Relaxed structures: P-421c Pd4Se(110) on Fm-3m CaS(100)

3 cells of Pd4Se(110) on 8 of CaS(100), with [001] along [001]; the film is strained by +2.0% and +0.1% in the plane and −0.9% along its normal. The learned potential PET-MAD placed the film on the substrate, for up to three pairs of terminations. DFT then relaxed up to 6 Å on each side of the interface, with the rest of the substrate held and the rest of the film rigid, and the same atoms of each slab alone.

The interface (56 Ca, 96 Pd, 56 S and 24 Se atoms), relaxed in r2SCAN+rVV10:
232
Lattice="4.0193 4.0193 0 -16.0772 16.0772 0 0 0 46.08" pbc="T T F"
S -2.006 2.008 6.837
S -6.026 6.027 6.837
S -2.006 6.027 6.837
S -10.045 10.046 6.837
S -6.026 10.046 6.837
S -14.064 14.066 6.837
S -10.045 14.066 6.837
S -14.064 18.085 6.837
Ca -4.016 4.017 6.919
Ca 0.003 4.017 6.919
Ca -8.035 8.036 6.919
Ca -4.016 8.036 6.919
Ca -12.055 12.055 6.919
Ca -8.035 12.055 6.919
Ca -16.074 16.074 6.919
Ca -12.055 16.074 6.919
S 0 -0.001 9.712
Ca -2.007 2.009 9.677
Ca 2.012 2.009 9.677
S -4.019 4.019 9.712
S 0 4.019 9.712
Ca -6.027 6.028 9.677
Ca -2.007 6.028 9.677
S -8.038 8.038 9.712
S -4.019 8.038 9.712
Ca -10.046 10.047 9.677
Ca -6.027 10.047 9.677
S -12.057 12.057 9.712
S -8.038 12.057 9.712
Ca -14.065 14.067 9.677
Ca -10.046 14.067 9.677
S -12.057 16.076 9.712
Ca 0 0 12.535
S -2.01 2.01 12.535
S 2.01 2.01 12.535
Ca -4.019 4.019 12.535
Ca 0 4.019 12.535
S -6.029 6.029 12.535
S -2.01 6.029 12.535
Ca -8.039 8.039 12.535
Ca -4.019 8.039 12.535
S -10.048 10.048 12.535
S -6.029 10.048 12.535
Ca -12.058 12.058 12.535
Ca -8.039 12.058 12.535
S -14.067 14.068 12.535
S -10.048 14.068 12.535
Ca -12.058 16.077 12.535
S 0 0 15.377
Ca -2.01 2.01 15.377
Ca 2.01 2.01 15.377
S -4.019 4.019 15.377
S 0 4.019 15.377
Ca -6.029 6.029 15.377
Ca -2.01 6.029 15.377
S -8.039 8.039 15.377
S -4.019 8.039 15.377
Ca -10.048 10.048 15.377
Ca -6.029 10.048 15.377
S -12.058 12.058 15.377
S -8.039 12.058 15.377
Ca -14.067 14.068 15.377
Ca -10.048 14.068 15.377
S -12.058 16.077 15.377
Ca 0 0 18.219
S -2.01 2.01 18.219
S 2.01 2.01 18.219
Ca -4.019 4.019 18.219
Ca 0 4.019 18.219
S -6.029 6.029 18.219
S -2.01 6.029 18.219
Ca -8.039 8.039 18.219
Ca -4.019 8.039 18.219
S -10.048 10.048 18.219
S -6.029 10.048 18.219
Ca -12.058 12.058 18.219
Ca -8.039 12.058 18.219
S -14.067 14.068 18.219
S -10.048 14.068 18.219
Ca -12.058 16.077 18.219
Ca -6.015 6.017 21.003
Ca -1.988 6.041 21.027
S -4.014 8.036 20.999
Ca -6.038 10.049 21
S -4.028 12.06 21.026
Ca -6.043 14.06 21.037
S -8.05 16.081 21.033
Ca -1.986 2.035 21.091
Ca 2.026 2.031 21.075
S -3.976 4.01 21.088
S 0.041 4.026 21.088
S -8.06 12.058 21.069
Ca -10.053 14.064 21.066
S -16.048 16.083 21.069
S -12.074 16.089 21.098
Ca -10.032 18.066 21.079
S -6.007 6.078 23.732
S -5.998 10.067 23.74
S -1.967 6.028 23.76
Ca -4.005 8.047 23.797
Ca -12.037 12.08 23.839
S -6.042 14.07 23.83
Ca -15.869 16.037 23.849
Ca 0.055 4.084 23.943
Ca -8.042 8.049 23.86
S -10.033 14.076 23.898
S 2.056 2.078 23.996
Ca -8.032 11.998 23.977
Ca -12.074 16.145 23.969
S -9.999 18.023 24.027
S -1.895 2.001 24.064
Ca -3.988 4.065 24.07
Pd 2.497 4.289 25.932
Pd -2.372 9.467 25.941
Pd -7.15 14.219 25.917
Pd -6.192 9.434 25.971
Pd -11.185 14.351 25.976
Pd -1.968 6.654 26.053
Pd 1.028 1.817 26.27
Pd -1.477 3.065 26.285
Pd -9.75 16.757 26.323
Pd -9.52 12.361 26.586
Pd -4.52 7.282 26.652
Pd -4.282 11.279 26.652
Pd 0.4 5.699 26.926
Pd -4.014 4.45 27.342
Pd -9.04 9.861 27.443
Pd -15.014 15.319 27.386
Pd -12.356 16.73 27.417
Pd -6.879 11.69 27.452
Se 2.714 2.861 27.886
Se -1.647 4.834 27.866
Se -2.531 8.155 27.943
Se -12.734 14.368 27.866
Se -8.089 13.745 28.031
Se -7.035 8.778 28.078
Pd -11.71 12.147 28.39
Pd -1.176 1.241 28.488
Pd 0.39 3.454 28.521
Pd -10.227 14.721 28.541
Pd -6.23 6.585 28.621
Pd -4.708 9.33 28.581
Pd -3.583 6.419 29.422
Pd -9.023 11.851 29.405
Pd -14.366 17.161 29.4
Pd -10.39 17.35 29.419
Pd 0.434 6.639 29.469
Pd -5.013 11.977 29.486
Pd -1.643 4.444 30.241
Pd -1.6 8.433 30.202
Pd -7.049 9.942 30.195
Pd -6.967 13.862 30.169
Pd -12.415 15.258 30.177
Pd -12.379 19.164 30.178
Pd -1.474 1.833 31.129
Pd 1.069 3.315 31.133
Pd -6.833 7.192 31.129
Pd -4.29 8.674 31.133
Pd -12.192 12.551 31.129
Pd -9.649 14.033 31.133
Se 0.764 0.861 31.641
Se 0.094 5.554 31.64
Se -4.595 6.22 31.641
Se -5.265 10.913 31.64
Se -9.954 11.579 31.641
Se -10.624 16.272 31.64
Pd -3.617 3.984 32.147
Pd -8.976 9.343 32.147
Pd -14.335 14.702 32.147
Pd -2.144 6.524 32.15
Pd -7.503 11.883 32.15
Pd -12.862 17.243 32.15
Pd -0.928 3.795 33.096
Pd 3.015 3.861 33.096
Pd -6.287 9.154 33.096
Pd -2.344 9.22 33.096
Pd -11.646 14.513 33.096
Pd -7.703 14.579 33.096
Pd 1.006 1.855 33.866
Pd 1.083 5.801 33.869
Pd -4.353 7.214 33.866
Pd -4.276 11.16 33.869
Pd -9.712 12.573 33.866
Pd -9.635 16.519 33.869
Pd -4.159 4.526 34.823
Pd -1.605 5.993 34.827
Pd -9.518 9.885 34.823
Pd -6.964 11.352 34.827
Pd -14.877 15.244 34.823
Pd -12.323 16.711 34.827
Se 2.778 2.853 35.322
Se -1.938 3.551 35.322
Se -2.581 8.212 35.322
Se -7.298 8.911 35.322
Se -7.94 13.571 35.322
Se -12.657 14.269 35.322
Pd -0.944 1.334 35.778
Pd 0.561 3.85 35.775
Pd -6.303 6.693 35.778
Pd -4.798 9.21 35.775
Pd -11.662 12.053 35.778
Pd -10.157 14.569 35.775
Pd -3.631 6.529 36.804
Pd 0.396 6.524 36.805
Pd -8.99 11.888 36.804
Pd -4.963 11.883 36.805
Pd -14.349 17.247 36.804
Pd -10.322 17.242 36.805
Pd -1.509 4.533 37.509
Pd -1.604 8.643 37.509
Pd -6.868 9.892 37.509
Pd -6.964 14.002 37.509
Pd -12.227 15.251 37.509
Pd -12.323 19.361 37.509
Pd -1.453 1.832 38.474
Pd 1.055 3.346 38.47
Pd -6.812 7.191 38.474
Pd -4.304 8.705 38.47
Pd -12.172 12.55 38.474
Pd -9.663 14.064 38.47
Se 0.766 0.927 39.118
Se 0.149 5.564 39.123
Se -4.593 6.286 39.118
Se -5.21 10.923 39.123
Se -9.952 11.646 39.118
Se -10.569 16.282 39.123
Pd -3.571 4.007 39.234
Pd -2.129 6.582 39.236
Pd -8.93 9.366 39.234
Pd -7.488 11.941 39.236
Pd -14.289 14.725 39.234
Pd -12.847 17.3 39.236

The strained slab of P-421c Pd4Se(110) alone (96 Pd and 24 Se atoms), relaxed in r2SCAN+rVV10:
120
Lattice="4.0193 4.0193 0 -16.0772 16.0772 0 0 0 26.88" pbc="T T F"
Pd -0.436 3.713 6.829
Pd 2.995 4.304 6.83
Pd -5.793 9.077 6.83
Pd -2.37 9.66 6.829
Pd -11.152 14.435 6.829
Pd -7.728 15.019 6.829
Pd 1.185 1.712 7.525
Pd 0.991 5.924 7.526
Pd -4.176 7.071 7.524
Pd -4.367 11.285 7.526
Pd -9.535 12.43 7.525
Pd -9.727 16.644 7.527
Pd -4.125 4.463 8.279
Pd -1.618 5.975 8.278
Pd -9.484 9.822 8.281
Pd -6.977 11.334 8.279
Pd -14.843 15.182 8.281
Pd -12.336 16.693 8.28
Se -1.837 3.579 8.748
Se -2.502 8.261 8.75
Se -7.195 8.938 8.75
Se -12.553 14.297 8.749
Se 2.858 2.904 8.751
Se -7.861 13.62 8.75
Pd -0.866 1.366 9.412
Pd 0.645 3.873 9.414
Pd -6.224 6.724 9.412
Pd -4.713 9.232 9.414
Pd -11.583 12.083 9.412
Pd -10.072 14.591 9.414
Pd -3.546 6.435 10.299
Pd 0.355 6.553 10.296
Pd -8.905 11.795 10.299
Pd -5.003 11.912 10.296
Pd -14.264 17.155 10.299
Pd -10.362 17.271 10.296
Pd -1.65 4.473 11.041
Pd -1.607 8.448 11.043
Pd -7.009 9.833 11.042
Pd -6.965 13.807 11.043
Pd -12.368 15.192 11.041
Pd -12.324 19.166 11.043
Pd -1.464 1.798 11.988
Pd 1.079 3.28 11.992
Pd -6.823 7.157 11.988
Pd -4.28 8.639 11.992
Pd -12.182 12.516 11.988
Pd -9.639 13.998 11.992
Se 0.773 0.826 12.5
Se 0.104 5.519 12.499
Se -4.586 6.185 12.5
Se -5.255 10.877 12.499
Se -9.945 11.544 12.5
Se -10.614 16.237 12.499
Pd -3.607 3.948 13.006
Pd -2.134 6.489 13.009
Pd -8.966 9.307 13.006
Pd -7.493 11.848 13.009
Pd -14.325 14.666 13.006
Pd -12.852 17.207 13.009
Pd -0.918 3.76 13.955
Pd 3.025 3.826 13.955
Pd -6.277 9.119 13.955
Pd -2.334 9.185 13.955
Pd -11.637 14.478 13.955
Pd -7.693 14.544 13.955
Pd 1.016 1.82 14.725
Pd 1.093 5.766 14.728
Pd -4.343 7.179 14.725
Pd -4.266 11.125 14.728
Pd -9.702 12.538 14.725
Pd -9.625 16.484 14.728
Pd -4.149 4.491 15.682
Pd -1.595 5.958 15.687
Pd -9.508 9.85 15.682
Pd -6.955 11.317 15.687
Pd -14.867 15.209 15.682
Pd -12.313 16.676 15.687
Se 2.787 2.818 16.181
Se -1.929 3.516 16.182
Se -2.572 8.177 16.181
Se -7.288 8.875 16.182
Se -7.931 13.536 16.181
Se -12.647 14.234 16.182
Pd -0.934 1.299 16.637
Pd 0.571 3.815 16.635
Pd -6.293 6.658 16.637
Pd -4.788 9.174 16.635
Pd -11.652 12.017 16.637
Pd -10.147 14.533 16.635
Pd -3.621 6.494 17.663
Pd 0.406 6.488 17.664
Pd -4.953 11.847 17.664
Pd -8.98 11.853 17.663
Pd -14.339 17.212 17.663
Pd -10.312 17.206 17.664
Pd -1.499 4.498 18.368
Pd -1.595 8.608 18.369
Pd -6.858 9.857 18.368
Pd -6.954 13.967 18.369
Pd -12.217 15.216 18.368
Pd -12.313 19.326 18.369
Pd -1.444 1.797 19.333
Pd 1.065 3.311 19.329
Pd -6.803 7.156 19.333
Pd -4.294 8.669 19.329
Pd -12.162 12.515 19.333
Pd -9.653 14.029 19.329
Se 0.775 0.892 19.977
Se 0.159 5.529 19.982
Se -4.583 6.251 19.977
Se -5.2 10.888 19.982
Se -9.943 11.61 19.977
Se -10.559 16.247 19.982
Pd -3.561 3.972 20.093
Pd -2.119 6.547 20.096
Pd -8.92 9.331 20.093
Pd -7.478 11.906 20.096
Pd -14.279 14.69 20.093
Pd -12.837 17.265 20.096

The interface (56 Ca, 96 Pd, 56 S and 24 Se atoms), relaxed in r2SCAN+rVV10:
232
Lattice="4.0193 4.0193 0 -16.0772 16.0772 0 0 0 46.08" pbc="T T F"
S -2.006 2.008 6.841
S -6.026 6.027 6.841
S -2.006 6.027 6.841
S -10.045 10.046 6.841
S -6.026 10.046 6.841
S -14.064 14.066 6.841
S -10.045 14.066 6.841
S -14.064 18.085 6.841
Ca -4.016 4.017 6.922
Ca 0.003 4.017 6.922
Ca -8.035 8.036 6.922
Ca -4.016 8.036 6.922
Ca -12.055 12.055 6.922
Ca -8.035 12.055 6.922
Ca -16.074 16.074 6.922
Ca -12.055 16.074 6.922
S 0 -0.001 9.716
Ca -2.007 2.009 9.681
Ca 2.012 2.009 9.681
S -4.019 4.019 9.716
S 0 4.019 9.716
Ca -6.027 6.028 9.681
Ca -2.007 6.028 9.681
S -8.038 8.038 9.716
S -4.019 8.038 9.716
Ca -10.046 10.047 9.681
Ca -6.027 10.047 9.681
S -12.057 12.057 9.716
S -8.038 12.057 9.716
Ca -14.065 14.067 9.681
Ca -10.046 14.067 9.681
S -12.057 16.076 9.716
Ca 0 0 12.538
S -2.01 2.01 12.538
S 2.01 2.01 12.538
Ca -4.019 4.019 12.538
Ca 0 4.019 12.538
S -6.029 6.029 12.538
S -2.01 6.029 12.538
Ca -8.039 8.039 12.538
Ca -4.019 8.039 12.538
S -10.048 10.048 12.538
S -6.029 10.048 12.538
Ca -12.058 12.058 12.538
Ca -8.039 12.058 12.538
S -14.067 14.068 12.538
S -10.048 14.068 12.538
Ca -12.058 16.077 12.538
S 0 0 15.38
Ca -2.01 2.01 15.38
Ca 2.01 2.01 15.38
S -4.019 4.019 15.38
S 0 4.019 15.38
Ca -6.029 6.029 15.38
Ca -2.01 6.029 15.38
S -8.039 8.039 15.38
S -4.019 8.039 15.38
Ca -10.048 10.048 15.38
Ca -6.029 10.048 15.38
S -12.058 12.058 15.38
S -8.039 12.058 15.38
Ca -14.067 14.068 15.38
Ca -10.048 14.068 15.38
S -12.058 16.077 15.38
Ca 0 0 18.222
S -2.01 2.01 18.222
S 2.01 2.01 18.222
Ca -4.019 4.019 18.222
Ca 0 4.019 18.222
S -6.029 6.029 18.222
S -2.01 6.029 18.222
Ca -8.039 8.039 18.222
Ca -4.019 8.039 18.222
S -10.048 10.048 18.222
S -6.029 10.048 18.222
Ca -12.058 12.058 18.222
Ca -8.039 12.058 18.222
S -14.067 14.068 18.222
S -10.048 14.068 18.222
Ca -12.058 16.077 18.222
Ca 1.97 2 21.042
S -0.081 3.951 21.029
Ca -2.087 5.955 21.034
Ca 1.937 5.952 21.034
S -0.069 7.957 21.029
Ca -2.02 10.008 21.043
S 3.991 4 21.062
S -4.04 8.009 21.062
S -8.002 8.062 21.052
Ca -9.986 10.096 21.054
Ca -5.981 10.064 21.076
S -12.003 12.113 21.083
S -7.983 12.112 21.083
Ca -14.051 14.116 21.076
Ca -10 14.13 21.053
S -12.033 16.115 21.053
S 1.925 2.004 23.834
Ca -0.197 3.875 23.837
S -2.155 5.836 23.842
S 1.819 5.887 23.839
Ca -0.147 7.84 23.836
S -2.017 9.96 23.837
Ca 3.913 4.016 23.941
Ca -4.025 7.931 23.941
Ca -7.923 8.073 23.856
S -9.919 10.125 23.879
S -5.941 10.083 23.932
Ca -11.906 12.189 23.921
Ca -7.908 12.21 23.921
S -14.032 14.158 23.932
S -9.972 14.197 23.878
Ca -12.021 16.194 23.857
Pd -8.696 10.241 25.932
Pd -9.849 15.412 25.934
Pd -4.636 10.19 25.97
Pd -13.924 15.459 25.971
Pd 1.297 5.011 26.11
Pd -3.034 5.312 26.112
Pd 1.282 2.237 26.241
Pd -1.789 9.305 26.244
Pd -9.722 12.866 26.778
Pd -7.222 14.386 26.777
Pd 3.622 3.834 26.994
Pd -4.211 7.638 26.99
Se -0.945 2.371 27.102
Se -1.633 7.078 27.099
Se -6.783 7.423 27.146
Se -12.666 17.327 27.144
Se -7.447 11.975 27.211
Se -12.133 12.641 27.212
Pd -0.881 4.734 27.799
Pd 0.725 7.154 27.812
Pd -6.568 9.762 27.83
Pd -5.044 12.25 27.841
Pd -11.86 15.044 27.842
Pd -10.327 17.54 27.827
Pd 1.572 4.006 28.727
Pd -4.016 5.596 28.729
Pd -3.693 9.68 28.676
Pd -9.206 10.938 28.731
Pd -9.151 14.902 28.732
Pd -14.425 16.39 28.676
Pd -0.562 2.052 29.423
Pd -1.953 7.474 29.418
Pd -12.493 18.263 29.449
Pd -5.848 7.595 29.453
Pd -11.184 12.831 29.463
Pd -7.256 12.925 29.461
Pd -1.746 4.819 30.387
Pd 0.807 6.28 30.39
Pd -7.049 10.243 30.458
Pd -4.502 11.709 30.452
Pd -12.398 15.59 30.454
Pd -9.848 17.058 30.455
Se 0.518 3.858 30.909
Se -4.168 4.53 30.907
Se -4.785 9.252 30.888
Se -9.515 9.912 30.917
Se -10.178 14.589 30.918
Se -14.853 15.303 30.888
Pd 1.516 1.64 31.405
Pd 2.989 4.181 31.408
Pd -3.843 6.999 31.405
Pd -2.37 9.54 31.408
Pd -9.202 12.358 31.405
Pd -7.729 14.899 31.408
Pd -1.23 2.857 32.354
Pd -1.154 6.811 32.353
Pd -6.589 8.216 32.354
Pd -6.513 12.17 32.353
Pd -11.948 13.576 32.354
Pd -11.872 17.529 32.353
Pd -3.162 4.797 33.127
Pd 0.78 4.87 33.124
Pd -8.521 10.156 33.127
Pd -4.579 10.23 33.124
Pd -13.88 15.515 33.127
Pd -9.938 15.589 33.124
Pd 0.98 2.169 34.07
Pd 3.523 3.651 34.075
Pd -4.379 7.528 34.07
Pd -1.837 9.01 34.075
Pd -9.738 12.887 34.07
Pd -7.195 14.369 34.075
Se -1.472 1.87 34.581
Se -2.142 6.556 34.582
Se -6.83 7.229 34.581
Se -7.501 11.915 34.582
Se -12.19 12.588 34.581
Se -12.86 17.274 34.582
Pd -1.17 4.314 34.996
Pd 0.303 6.862 34.995
Pd -6.529 9.673 34.996
Pd -5.057 12.222 34.995
Pd -11.888 15.032 34.996
Pd -10.416 17.581 34.995
Pd 1.529 4.343 36.252
Pd -3.69 5.538 36.254
Pd -3.83 9.702 36.252
Pd -9.049 10.897 36.254
Pd -9.189 15.061 36.252
Pd -14.408 16.256 36.254
Pd -0.255 2.288 36.626
Pd -5.614 7.647 36.626
Pd -1.726 7.777 36.626
Pd -10.973 13.006 36.626
Pd -7.085 13.136 36.626
Pd -12.444 18.495 36.626
Pd -2.817 2.959 37.534
Pd -1.052 5.217 37.535
Pd -8.176 8.318 37.534
Pd -6.411 10.576 37.535
Pd -13.535 13.677 37.534
Pd -11.77 15.935 37.535
Pd 1.755 2.236 38.538
Pd 3.584 4.429 38.539
Pd -3.604 7.595 38.538
Pd -1.775 9.788 38.539
Pd -8.963 12.954 38.538
Pd -7.134 15.147 38.539
Se 1.123 4.723 38.734
Se -3.306 5.134 38.736
Se -4.236 10.082 38.734
Se -8.665 10.493 38.736
Se -9.595 15.441 38.734
Se -14.024 15.852 38.736
Pd -0.723 3.098 39.245
Pd -0.917 7.309 39.247
Pd -6.082 8.457 39.245
Pd -6.276 12.668 39.247
Pd -11.441 13.816 39.245
Pd -11.635 18.027 39.247

The strained slab of P-421c Pd4Se(110) alone (96 Pd and 24 Se atoms), relaxed in r2SCAN+rVV10:
120
Lattice="4.0193 4.0193 0 -16.0772 16.0772 0 0 0 26.88" pbc="T T F"
Pd 1.266 5.055 6.991
Pd -2.971 5.274 6.989
Pd -4.093 10.415 6.991
Pd -8.33 10.633 6.989
Pd -9.452 15.774 6.99
Pd -13.689 15.992 6.988
Se -0.922 2.651 7.417
Se -1.355 7.104 7.416
Se -6.281 8.01 7.418
Se -6.715 12.464 7.416
Se -11.64 13.37 7.417
Se -12.073 17.823 7.416
Pd 1.5 2.373 7.705
Pd 3.724 4.167 7.708
Pd -3.859 7.732 7.706
Pd -1.635 9.526 7.708
Pd -9.219 13.091 7.706
Pd -6.995 14.886 7.707
Pd -0.858 4.855 8.632
Pd 0.847 7.169 8.631
Pd -6.218 10.214 8.632
Pd -4.513 12.529 8.631
Pd -11.577 15.573 8.632
Pd -9.871 17.887 8.631
Pd 1.698 4.233 9.589
Pd -3.79 5.707 9.586
Pd -3.661 9.592 9.589
Pd -9.15 11.066 9.586
Pd -9.02 14.952 9.589
Pd -14.508 16.425 9.586
Pd -0.559 2.268 9.926
Pd -1.738 7.469 9.925
Pd -5.918 7.627 9.927
Pd -7.097 12.828 9.926
Pd -11.277 12.987 9.926
Pd -12.456 18.187 9.926
Pd -1.749 4.813 11.183
Pd 0.803 6.276 11.18
Pd -7.109 10.172 11.183
Pd -4.556 11.635 11.18
Pd -12.467 15.531 11.183
Pd -9.915 16.994 11.18
Se 0.487 3.797 11.613
Se -4.226 4.496 11.61
Se -4.872 9.156 11.613
Se -9.585 9.855 11.61
Se -10.231 14.515 11.613
Se -14.944 15.215 11.61
Pd 1.478 1.598 12.103
Pd 2.95 4.139 12.106
Pd -3.881 6.957 12.103
Pd -2.409 9.498 12.106
Pd -9.24 12.316 12.103
Pd -7.768 14.857 12.106
Pd -1.269 2.815 13.052
Pd -1.193 6.768 13.052
Pd -6.628 8.174 13.052
Pd -6.552 12.127 13.052
Pd -11.987 13.533 13.052
Pd -11.911 17.486 13.052
Pd -3.2 4.755 13.825
Pd 0.741 4.828 13.822
Pd -8.559 10.114 13.825
Pd -4.618 10.187 13.822
Pd -13.918 15.473 13.825
Pd -9.977 15.546 13.822
Pd 0.941 2.127 14.769
Pd 3.484 3.608 14.773
Pd -4.418 7.486 14.769
Pd -1.875 8.967 14.773
Pd -9.777 12.845 14.769
Pd -7.234 14.327 14.773
Se -1.51 1.828 15.28
Se -2.181 6.514 15.281
Se -6.869 7.187 15.28
Se -7.54 11.873 15.281
Se -12.228 12.546 15.28
Se -12.899 17.232 15.281
Pd -1.208 4.272 15.695
Pd 0.264 6.82 15.694
Pd -6.567 9.631 15.695
Pd -5.095 12.179 15.694
Pd -11.926 14.99 15.695
Pd -10.454 17.538 15.694
Pd 1.49 4.301 16.95
Pd -3.728 5.496 16.953
Pd -3.869 9.66 16.95
Pd -9.087 10.855 16.953
Pd -9.228 15.019 16.95
Pd -14.446 16.214 16.953
Pd -0.293 2.245 17.325
Pd -5.652 7.605 17.325
Pd -1.765 7.735 17.324
Pd -11.011 12.964 17.325
Pd -7.124 13.094 17.324
Pd -12.483 18.453 17.324
Pd -2.855 2.917 18.233
Pd -1.091 5.175 18.233
Pd -8.214 8.276 18.233
Pd -6.45 10.534 18.233
Pd -13.573 13.635 18.233
Pd -11.809 15.893 18.233
Pd 1.716 2.194 19.236
Pd 3.545 4.386 19.238
Pd -3.643 7.553 19.236
Pd -1.814 9.745 19.238
Pd -9.002 12.912 19.236
Pd -7.173 15.105 19.238
Se 1.085 4.681 19.433
Se -3.344 5.091 19.435
Se -4.274 10.04 19.433
Se -8.703 10.45 19.435
Se -9.633 15.399 19.433
Se -14.062 15.81 19.435
Pd -0.761 3.055 19.944
Pd -0.955 7.267 19.946
Pd -6.12 8.414 19.944
Pd -6.314 12.626 19.946
Pd -11.479 13.773 19.944
Pd -11.673 17.985 19.946
